Relaxed crystal structures

Na2ZnOF2 (Cmc21), relaxed in r2SCAN:
{"group": "Cmc2_1", "cell": {"a": 10.254, "b": 6.138, "c": 5.604}, "sites": [["Na", "8b", 0.162, 0.1579, 0], ["Zn", "4a", 0, 0.385, 0.4832], ["O", "4a", 0, 0.3526, 0.1525], ["F", "8b", 0.1506, 0.189, 0.604]]}

NaF (P63/mmc), relaxed in r2SCAN:
{"group": "P6_3/mmc", "cell": {"a": 3.856, "c": 4.541}, "sites": [["Na", "2c", "1/3", "2/3", 0.25], ["F", "2d", "1/3", "2/3", 0.75]]}

HgZnF4 (Cmc21), relaxed in r2SCAN:
{"group": "Cmc2_1", "cell": {"a": 5.33, "b": 5.464, "c": 10.568}, "sites": [["Zn", "4a", 0, 0.0705, 0], ["Hg", "4a", 0, 0.4089, 0.2652], ["F", "8b", 0.2491, 0.3445, 0.9091], ["F", "8b", 0.2415, 0.1449, 0.1377]]}

K2ZnO(O2) (Cmc21), relaxed in r2SCAN:
{"group": "Cmc2_1", "cell": {"a": 9.388, "b": 7.858, "c": 5.714}, "sites": [["K", "8b", 0.1674, 0.1511, 0.04], ["Zn", "4a", 0, 0.4032, 0.4624], ["O", "4a", 0, 0.3988, 0.1351], ["O", "8b", 0.0821, 0.1736, 0.5696]]}

Cs2ZnOF2 (Cmcm), relaxed in r2SCAN:
{"group": "Cmcm", "cell": {"a": 12.792, "b": 7.005, "c": 6.292}, "sites": [["Cs", "8g", 0.148, 0.2641, 0.25], ["Zn", "4c", 0, 0.8555, 0.25], ["O", "4a", 0, 0, 0], ["F", "8g", 0.1239, 0.6775, 0.25]]}

Na2ZnH2O (Cmc21), relaxed in r2SCAN:
{"group": "Cmc2_1", "cell": {"a": 9.894, "b": 5.57, "c": 5.833}, "sites": [["Na", "8b", 0.1431, 0.2894, 0], ["Zn", "4a", 0, 0.2671, 0.5373], ["O", "4a", 0, 0.468, 0.2669], ["H", "8b", 0.1414, 0.1131, 0.5821]]}

KZn2O2F (Cmc21), relaxed in r2SCAN:
{"group": "Cmc2_1", "cell": {"a": 10.457, "b": 6.185, "c": 5.558}, "sites": [["Zn", "8b", 0.1938, 0.1468, 0], ["K", "4a", 0, 0.3151, 0.5147], ["F", "4a", 0, 0.2434, 0.0337], ["O", "8b", 0.2134, 0.1265, 0.6587]]}

LiZn2O2F (Cmc21), relaxed in r2SCAN:
{"group": "Cmc2_1", "cell": {"a": 9.56, "b": 5.59, "c": 5.203}, "sites": [["Zn", "8b", 0.1783, 0.149, 0], ["Li", "4a", 0, 0.3317, 0.5162], ["F", "4a", 0, 0.3355, 0.1347], ["O", "8b", 0.1642, 0.1715, 0.6319]]}

HgZnF4 (Cmc21), relaxed in r2SCAN:
{"group": "Cmc2_1", "cell": {"a": 5.392, "b": 11.582, "c": 5.134}, "sites": [["Zn", "4a", 0, 0.4213, 0.394], ["Hg", "4a", 0, 0.8569, -0.0512], ["F", "8b", 0.2341, 0.4675, 0.6906], ["F", "8b", 0.2414, 0.3016, 0.2837]]}

MgZn2O3 (I4/mmm), relaxed in r2SCAN:
{"group": "I4/mmm", "cell": {"a": 3.006, "c": 12.731}, "sites": [["Mg", "2a", 0, 0, 0], ["Zn", "4e", 0, 0, 0.3328], ["O", "2b", 0, 0, 0.5], ["O", "4e", 0, 0, 0.1653]]}

K2ZnH2O (Cmcm), relaxed in r2SCAN:
{"group": "Cmcm", "cell": {"a": 11.527, "b": 6.299, "c": 6.048}, "sites": [["K", "8g", 0.1402, 0.2316, 0.25], ["Zn", "4c", 0, 0.8043, 0.25], ["O", "4a", 0, 0, 0], ["H", "8g", 0.1237, 0.6619, 0.25]]}

HgZnF4 (P2/c), relaxed in r2SCAN:
{"group": "P2/c", "cell": {"a": 5.217, "b": 5.626, "c": 5.411, "beta": 97.48}, "sites": [["Hg", "2e", 0, 0.7768, 0.25], ["Zn", "2f", 0.5, 0.3292, 0.25], ["F", "4g", 0.272, 0.4308, 0.515], ["F", "4g", 0.2507, 0.0931, 0.0978]]}

HgZnF4 (I41/a), relaxed in r2SCAN:
{"group": "I4_1/a", "origin": 2, "cell": {"a": 5.31, "c": 11.106}, "sites": [["Zn", "4a", 0, 0.25, 0.125], ["Hg", "4b", 0, 0.25, 0.625], ["F", "16f", 0.1849, 1.0006, 0.216]]}

HgZnF4 (C2/c), relaxed in r2SCAN:
{"group": "I2/a", "cell": {"a": 5.171, "b": 11.131, "c": 5.463, "beta": 97.76}, "sites": [["Zn", "4e", 0.25, 0.0877, 0], ["Hg", "4e", 0.25, 0.6365, 0], ["F", "8f", 0, 0.0312, 0.2345], ["F", "8f", 0.4946, 0.208, 0.1599]]}
